Relaxed structures: R-3m KDyS2(10-14) on P4mm BaTiO3(210)

3 cells of KDyS2(10-14) on 3 of BaTiO3(210), with [3-2-1-1] along [1-21]; the film is strained by +4.1% and −0.5% in the plane and −0.6% along its normal. The learned potential PET-MAD placed the film on the substrate, for up to three pairs of terminations. DFT then relaxed up to 6 Å on each side of the interface, with the rest of the substrate held and the rest of the film rigid, and the same atoms of each slab alone.

The interface (33 Ba, 21 Dy, 21 K, 99 O, 42 S and 33 Ti atoms), relaxed in r2SCAN+rVV10:
249
Lattice="4.0379 8.891 0 -8.0758 8.891 0 0 0 51.84" pbc="T T F"
O -6.112 10.038 6.598
O -2.075 10.038 6.598
O 1.963 10.038 6.598
Ba -4.065 5.435 6.731
Ba -0.027 5.435 6.731
Ba -4.065 14.326 6.731
O -0.069 2.899 7.387
O -4.107 11.79 7.387
O -0.069 11.79 7.387
O -6.101 7.042 7.452
O -2.063 7.042 7.452
O 1.975 7.042 7.452
Ti -1.983 2.573 7.575
Ti -6.021 11.464 7.575
Ti -1.983 11.464 7.575
Ba -8.064 8.911 8.03
Ba -4.026 8.911 8.03
Ba 0.012 8.911 8.03
O -2.083 4.552 8.185
O 1.955 4.552 8.185
O -2.083 13.443 8.185
O -4.114 6.265 9.193
Ti -1.991 6.312 9.162
O -0.076 6.265 9.193
Ti 2.047 6.312 9.162
O -6.102 10.701 9.237
O -2.064 10.701 9.237
O 1.974 10.701 9.237
O -4.114 15.156 9.193
Ti -1.991 15.203 9.162
Ba 0.009 3.605 10.132
O -6.122 8.04 10.08
O -2.084 8.04 10.08
O 1.954 8.04 10.08
Ba -4.029 12.496 10.132
Ba 0.009 12.496 10.132
O -0.099 0.886 10.96
O -2.067 5.321 10.999
O 1.971 5.321 10.999
Ti -5.961 9.75 10.998
O -4.137 9.777 10.96
Ti -1.923 9.75 10.998
O -0.099 9.777 10.96
Ti 2.115 9.75 10.998
O -2.067 14.212 10.999
O -2.064 2.667 11.869
Ba -4.025 7.113 11.869
Ba 0.013 7.113 11.869
O -6.101 11.558 11.869
O -2.064 11.558 11.869
Ba -4.025 16.004 11.869
Ti -1.951 4.446 12.758
O -0.085 4.445 12.758
O -6.101 8.891 12.758
O -2.063 8.891 12.758
O 1.974 8.891 12.758
Ti -5.989 13.336 12.758
O -4.123 13.336 12.758
Ti -1.951 13.336 12.758
O -0.085 13.336 12.758
Ba 0.013 1.778 13.647
O -2.063 6.224 13.647
O 1.974 6.224 13.647
Ba -4.025 10.669 13.647
Ba 0.013 10.669 13.647
O -2.064 15.115 13.647
O -2.063 3.556 14.536
Ti -5.989 8.002 14.536
O -4.123 8.002 14.536
Ti -1.951 8.002 14.536
O -0.085 8.002 14.536
Ti 2.087 8.002 14.536
O -6.101 12.447 14.536
O -2.064 12.447 14.536
O -4.123 16.893 14.536
Ba -4.025 5.335 15.425
Ba 0.013 5.335 15.425
O -6.101 9.78 15.425
O -2.063 9.78 15.425
O 1.974 9.78 15.425
Ba -4.025 14.226 15.425
Ti -1.951 2.667 16.314
O -0.085 2.667 16.314
O -6.101 7.113 16.314
O -2.063 7.113 16.314
O 1.974 7.113 16.314
Ti -5.989 11.558 16.314
O -4.123 11.558 16.314
Ti -1.951 11.558 16.314
O -0.085 11.558 16.314
O -2.063 4.446 17.203
O 1.974 4.445 17.203
Ba -8.063 8.891 17.203
Ba -4.025 8.891 17.203
Ba 0.013 8.891 17.203
O -2.064 13.336 17.203
O -4.123 6.224 18.093
Ti -1.951 6.224 18.093
O -0.085 6.224 18.093
Ti 2.087 6.224 18.093
O -6.101 10.669 18.093
O -2.063 10.669 18.093
O 1.974 10.669 18.093
O -4.123 15.115 18.093
Ti -1.951 15.115 18.093
Ba 0.013 3.556 18.982
O -6.101 8.002 18.982
O -2.063 8.002 18.982
O 1.974 8.002 18.982
Ba -4.025 12.447 18.982
Ba 0.013 12.447 18.982
O -0.085 0.889 19.871
O -2.064 5.335 19.871
O 1.974 5.335 19.871
Ti -5.989 9.78 19.871
O -4.123 9.78 19.871
Ti -1.951 9.78 19.871
O -0.085 9.78 19.871
Ti 2.087 9.78 19.871
O -2.064 14.225 19.871
O -2.07 2.718 20.745
Ba 0.036 7.134 20.78
Ba -4.038 7.156 20.775
O -6.099 11.591 20.817
O -2.073 11.565 20.781
Ba -4.036 16.065 20.824
O 1.963 8.943 21.54
Ti -1.922 4.43 21.585
O -6.124 8.961 21.594
Ti -5.978 13.394 21.601
Ti -1.94 13.424 21.63
O -0.084 4.423 21.688
O -2.057 8.969 21.657
O -4.139 13.328 21.711
O -0.099 13.342 21.676
Ba -0.024 10.593 22.408
Ba 0.013 1.659 22.535
Ba -4 10.63 22.471
O -2.053 15.086 22.509
O 1.935 6.142 22.562
O -2.071 6.222 22.567
O -4.131 8.063 23.339
O -2.074 3.536 23.372
O -0.062 7.934 23.371
Ti -1.9 7.923 23.463
O -4.188 16.807 23.483
Ti -5.951 7.982 23.628
O -2.039 12.478 23.57
Ti 2.01 7.82 23.683
O -6.076 12.424 23.706
O 1.935 9.638 24.209
Ba -3.971 5.493 24.304
O -6.177 9.784 24.425
Ba -0.141 5.199 24.504
Ba -4.005 14.34 24.468
O -1.853 9.832 24.648
Ti 1.712 11.311 24.842
O -6.002 6.986 25.076
O -2.143 7.304 25.119
Ti -5.677 11.385 25.119
Ti -1.873 11.523 25.14
O 1.866 6.868 25.239
O -0.004 11.896 25.243
O -3.88 11.768 25.436
O -1.01 2.894 25.806
K -7.909 8.986 26.566
Dy -1.731 8.624 26.9
S 1.454 3.484 26.972
S -4.303 9.276 27.431
S -1.251 6.046 27.544
Dy 1.409 6.436 27.525
K -5.076 6.325 27.605
S 1.046 9.037 27.642
S -1.523 11.74 27.612
S -4.028 14.731 27.749
Dy -4.1 11.915 27.844
K -2.487 3.271 27.852
S 1.305 6.192 30.271
S -1.494 9.129 30.314
K 0.575 2.984 30.359
K -2.021 6.026 30.515
K -4.78 8.887 30.48
Dy 1.22 8.933 30.458
S -4.177 12.097 30.461
Dy -4.05 14.917 30.503
Dy -1.413 11.794 30.568
S -1.299 14.587 30.638
S -4.043 17.635 30.61
S 1.334 11.68 30.706
S 1.322 8.953 33.242
S -1.37 11.917 33.242
S -4.062 14.88 33.242
K 0.733 5.776 33.404
K -1.959 8.74 33.404
K -4.651 11.704 33.404
Dy 1.404 11.706 33.404
Dy -1.288 14.67 33.404
Dy -3.98 17.634 33.404
S 0.143 2.602 33.567
S -2.549 5.565 33.567
S -5.241 8.529 33.567
S 1.436 11.721 36.159
S -1.256 14.684 36.159
S -3.948 17.648 36.159
Dy 0.172 2.619 36.322
Dy -2.52 5.583 36.322
Dy -5.212 8.546 36.322
K 0.847 8.544 36.321
K -1.845 11.508 36.321
K -4.537 14.471 36.321
S 0.257 5.369 36.484
S -2.435 8.333 36.484
S -5.127 11.296 36.484
S 0.204 2.633 39.076
S -2.488 5.597 39.076
S -5.18 8.561 39.076
Dy 0.286 5.387 39.239
K 3.653 8.348 39.238
Dy -2.406 8.35 39.239
Dy -5.098 11.314 39.239
K 0.961 11.311 39.238
K -1.731 14.275 39.238
S 0.371 8.137 39.401
S -2.321 11.1 39.401
S -5.013 14.064 39.401
S 0.322 5.406 42.017
S -2.37 8.37 42.017
S -5.062 11.333 42.017
K -0.243 2.265 42.171
K -2.935 5.228 42.171
S 3.174 7.972 42.228
K -5.627 8.192 42.171
Dy 0.378 8.152 42.176
S 0.482 10.935 42.228
Dy -2.314 11.115 42.176
S -2.21 13.899 42.228
Dy -5.006 14.079 42.176
Dy 3.292 8.073 44.865
S 0.5 8.254 44.916
Dy 0.6 11.037 44.865
S -2.192 11.217 44.916
Dy -2.092 14.001 44.865
S -4.884 14.181 44.916
S -0.778 1.85 45.227
S -3.469 4.814 45.227
K -0.143 5.044 45.21
S -6.161 7.778 45.227
K -2.834 8.008 45.21
K -5.526 10.971 45.21

The strained slab of R-3m KDyS2(10-14) alone (21 Dy, 21 K and 42 S atoms), relaxed in r2SCAN+rVV10:
84
Lattice="4.0379 8.891 0 -8.0758 8.891 0 0 0 32" pbc="T T F"
S -1.4 1.888 7.115
S -4.092 4.852 7.114
K 1.99 7.574 7.103
S -6.784 7.815 7.115
K -0.703 10.536 7.097
K -3.394 13.498 7.096
S 1.349 4.366 7.415
S -1.343 7.33 7.416
S -4.035 10.293 7.415
Dy -1.434 4.555 7.484
Dy -4.126 7.519 7.484
Dy -6.818 10.482 7.484
S -1.311 4.659 10.101
S -4.003 7.622 10.101
S -6.695 10.586 10.101
Dy 1.48 4.477 10.156
Dy -1.212 7.441 10.156
Dy -3.903 10.405 10.156
K 2.093 10.356 10.165
K -0.599 13.32 10.164
K -3.29 16.285 10.165
S 1.53 7.214 10.309
S -1.162 10.178 10.309
S -3.854 13.142 10.309
S 1.483 4.485 12.924
S -1.209 7.448 12.924
S -3.901 10.412 12.924
K -1.798 4.272 13.086
K -4.49 7.236 13.086
Dy 1.565 7.238 13.087
K -7.182 10.199 13.086
Dy -1.127 10.202 13.087
Dy -3.819 13.165 13.087
S 1.65 9.988 13.249
S -1.042 12.952 13.249
S -3.734 15.915 13.249
S 1.597 7.252 15.841
S -1.095 10.216 15.841
S -3.787 13.18 15.841
K 1.008 4.076 16.003
K -1.684 7.039 16.003
K -4.376 10.003 16.003
Dy 1.679 10.006 16.004
Dy -1.013 12.969 16.004
Dy -3.705 15.933 16.004
S -2.274 3.865 16.166
S -4.966 6.828 16.166
S -7.658 9.792 16.166
S 1.711 10.02 18.758
S -0.981 12.984 18.758
S -3.673 15.947 18.758
Dy -2.245 3.882 18.921
Dy -4.937 6.846 18.921
K 1.122 6.843 18.92
Dy -7.629 9.809 18.921
K -1.57 9.807 18.92
K -4.262 12.771 18.92
S 0.531 3.668 19.083
S -2.16 6.632 19.083
S -4.853 9.596 19.083
S -2.209 3.901 21.699
S -4.901 6.865 21.699
S -7.593 9.829 21.699
Dy 0.539 3.684 21.859
S 0.643 6.467 21.91
Dy -2.153 6.647 21.859
S -2.049 9.431 21.91
Dy -4.845 9.611 21.859
K 1.264 9.651 21.853
S -4.741 12.395 21.91
K -1.428 12.615 21.853
K -4.12 15.579 21.853
Dy 0.761 6.569 24.547
Dy -1.931 9.533 24.547
Dy -4.623 12.496 24.547
S 0.66 3.786 24.598
S -2.032 6.749 24.598
S -4.723 9.713 24.598
K 0.018 0.576 24.892
K -2.674 3.539 24.892
K -5.365 6.503 24.892
S 0.729 9.237 24.909
S -1.963 12.2 24.909
S -4.655 15.164 24.909

The interface (33 Ba, 21 Dy, 21 K, 99 O, 42 S and 33 Ti atoms), relaxed in r2SCAN+rVV10:
249
Lattice="4.0379 8.891 0 -8.0758 8.891 0 0 0 53.76" pbc="T T F"
O -0.16 2.6 7.243
O -4.198 11.491 7.243
O -0.16 11.491 7.243
Ti -1.98 2.871 7.675
O -6.081 7.292 7.686
O -2.043 7.292 7.686
O 1.995 7.291 7.686
Ti -6.018 11.762 7.675
Ti -1.981 11.762 7.675
Ba -4.046 8.812 8.324
Ba -0.008 8.812 8.324
Ba -4.046 17.703 8.324
O -2.063 4.438 8.421
O 1.975 4.438 8.421
O -2.063 13.329 8.421
Ti -1.955 6.333 9.131
Ti 2.083 6.333 9.131
O -6.124 10.672 9.076
O -2.086 10.672 9.076
O 1.952 10.672 9.076
Ti -1.955 15.224 9.131
O -4.13 6.262 9.357
O -0.093 6.262 9.357
O -4.13 15.153 9.357
O -6.126 8.058 10.234
O -2.088 8.058 10.234
O 1.95 8.058 10.234
Ba 0.005 3.646 10.264
Ba -4.033 12.537 10.264
Ba 0.005 12.537 10.264
O -0.107 0.906 11.027
O -4.145 9.797 11.027
O -0.107 9.797 11.027
O -2.07 5.273 11.178
O 1.968 5.273 11.178
Ti -5.981 9.711 11.165
Ti -1.943 9.711 11.165
Ti 2.094 9.711 11.165
O -2.07 14.164 11.178
O -2.077 2.625 11.95
Ba -4.027 7.054 11.945
Ba 0.011 7.054 11.945
O -6.115 11.516 11.95
O -2.077 11.516 11.95
Ba -4.027 15.945 11.945
Ti -1.951 4.446 12.878
O -0.085 4.445 12.878
O -6.101 8.891 12.878
O -2.063 8.891 12.878
O 1.974 8.891 12.878
Ti -5.989 13.336 12.878
O -4.123 13.336 12.878
Ti -1.951 13.336 12.878
O -0.085 13.336 12.878
Ba 0.013 1.778 13.767
O -2.063 6.224 13.767
O 1.974 6.224 13.767
Ba -4.025 10.669 13.767
Ba 0.013 10.669 13.767
O -2.064 15.115 13.767
O -2.063 3.556 14.656
Ti -5.989 8.002 14.656
O -4.123 8.002 14.656
Ti -1.951 8.002 14.656
O -0.085 8.002 14.656
Ti 2.087 8.002 14.656
O -6.101 12.447 14.656
O -2.064 12.447 14.656
O -4.123 16.893 14.656
Ba -4.025 5.335 15.545
Ba 0.013 5.335 15.545
O -6.101 9.78 15.545
O -2.063 9.78 15.545
O 1.974 9.78 15.545
Ba -4.025 14.226 15.545
Ti -1.951 2.667 16.434
O -0.085 2.667 16.434
O -6.101 7.113 16.434
O -2.063 7.113 16.434
O 1.974 7.113 16.434
Ti -5.989 11.558 16.434
O -4.123 11.558 16.434
Ti -1.951 11.558 16.434
O -0.085 11.558 16.434
O -2.063 4.446 17.323
O 1.974 4.445 17.323
Ba -8.063 8.891 17.323
Ba -4.025 8.891 17.323
Ba 0.013 8.891 17.323
O -2.064 13.336 17.323
O -4.123 6.224 18.212
Ti -1.951 6.224 18.212
O -0.085 6.224 18.212
Ti 2.087 6.224 18.212
O -6.101 10.669 18.212
O -2.063 10.669 18.212
O 1.974 10.669 18.212
O -4.123 15.115 18.212
Ti -1.951 15.115 18.212
Ba 0.013 3.556 19.101
O -6.101 8.002 19.101
O -2.063 8.002 19.101
O 1.974 8.002 19.101
Ba -4.025 12.447 19.101
Ba 0.013 12.447 19.101
O -0.085 0.889 19.991
O -2.064 5.335 19.991
O 1.974 5.335 19.991
Ti -5.989 9.78 19.991
O -4.123 9.78 19.991
Ti -1.951 9.78 19.991
O -0.085 9.78 19.991
Ti 2.087 9.78 19.991
O -2.064 14.225 19.991
O -2.074 2.696 20.904
Ba -4.01 7.137 20.876
Ba 0.012 7.142 20.899
O -6.107 11.586 20.926
O -2.06 11.598 20.873
Ba -4.047 16.013 20.875
Ti -1.966 4.491 21.742
O -6.106 8.898 21.69
O 1.964 8.944 21.748
O -2.065 8.958 21.736
Ti -1.886 13.345 21.715
O -0.129 4.449 21.826
Ti -5.979 13.338 21.796
O -4.143 13.347 21.831
O -0.072 13.348 21.751
Ba -0.03 1.74 22.593
O 1.938 6.247 22.648
Ba -4.011 10.64 22.599
O -2.084 15.087 22.629
O -2.06 6.215 22.663
Ba 0.027 10.633 22.661
Ti -5.969 7.856 23.506
O -4.091 7.994 23.503
O -1.998 12.457 23.53
O -4.137 16.863 23.522
Ti -2.024 7.916 23.62
Ti 2.061 7.907 23.602
O -0.091 8.022 23.57
O -6.133 12.587 23.643
O -2.137 3.587 23.654
O -6.11 9.762 24.267
Ba -0.041 5.345 24.53
Ba -3.981 14.193 24.514
O -2.122 9.736 24.62
O 1.974 9.765 24.594
Ba -4.027 5.319 25.101
O -0.045 2.617 25.198
O -6.063 7.223 25.204
Ti -6.055 11.313 25.165
O -4.195 11.467 25.238
Ti -1.964 11.637 25.165
Ti -1.91 2.724 25.25
O 1.954 7.121 25.289
O -2.079 7.17 25.264
O -0.089 11.419 25.479
Ba -0.026 8.792 26.098
Ba -4.13 8.92 26.143
Ba -4.019 17.672 26.097
O -2.263 13.002 26.227
O -1.853 4.227 26.386
O -6.219 10.56 26.847
S -1.476 1.652 28.44
Dy -1.501 4.47 28.511
K -3.33 13.417 28.57
S -4.136 4.908 28.757
S -6.705 7.779 28.786
S 1.312 4.401 28.939
S -1.346 7.384 28.897
K 2.021 7.376 28.945
Dy -6.671 10.571 28.926
K -0.749 10.784 28.925
S -3.885 10.209 29.109
Dy -4.085 7.454 29.341
S -1.309 4.64 31.552
Dy 1.411 4.42 31.74
K 2.152 10.376 31.692
S -6.653 10.583 31.693
Dy -1.165 7.358 31.777
Dy -3.892 10.432 31.83
K -0.541 13.292 31.82
K -3.28 16.282 31.813
S 1.548 7.188 31.94
S -3.953 7.599 31.863
S -1.131 10.14 31.947
S -3.853 13.138 31.911
S 1.501 4.466 34.541
S -1.191 7.43 34.541
S -3.883 10.394 34.541
K -1.78 4.253 34.703
K -4.472 7.217 34.703
Dy 1.583 7.219 34.704
K -7.164 10.181 34.703
Dy -1.109 10.183 34.704
Dy -3.801 13.147 34.704
S 1.668 9.969 34.866
S -1.024 12.933 34.866
S -3.716 15.897 34.866
S 1.615 7.234 37.458
S -1.077 10.197 37.458
S -3.769 13.161 37.458
K 1.026 4.057 37.62
K -1.666 7.021 37.62
K -4.358 9.984 37.62
Dy 1.697 9.987 37.621
Dy -0.995 12.951 37.621
Dy -3.687 15.914 37.621
S -2.256 3.846 37.783
S -4.948 6.81 37.783
S -7.64 9.773 37.783
S 1.729 10.001 40.375
S -0.963 12.965 40.375
S -3.655 15.929 40.375
Dy -2.227 3.864 40.538
Dy -4.919 6.827 40.538
K 1.14 6.825 40.537
Dy -7.611 9.791 40.538
K -1.552 9.788 40.537
K -4.244 12.752 40.537
S 0.549 3.65 40.7
S -2.142 6.613 40.7
S -4.834 9.577 40.7
S -2.191 3.883 43.317
S -4.883 6.847 43.317
S -7.575 9.81 43.317
Dy 0.557 3.665 43.476
S 0.661 6.449 43.528
Dy -2.135 6.629 43.476
S -2.031 9.412 43.528
Dy -4.827 9.592 43.476
K 1.282 9.633 43.47
S -4.723 12.376 43.528
K -1.41 12.596 43.47
K -4.102 15.56 43.47
S 0.679 3.767 46.215
Dy 0.779 6.55 46.164
S -2.013 6.731 46.215
Dy -1.913 9.514 46.164
S -4.705 9.694 46.215
Dy -4.605 12.478 46.164
K 0.036 0.557 46.509
K -2.655 3.521 46.509
K -5.347 6.484 46.509
S 0.747 9.218 46.526
S -1.945 12.182 46.526
S -4.637 15.145 46.526
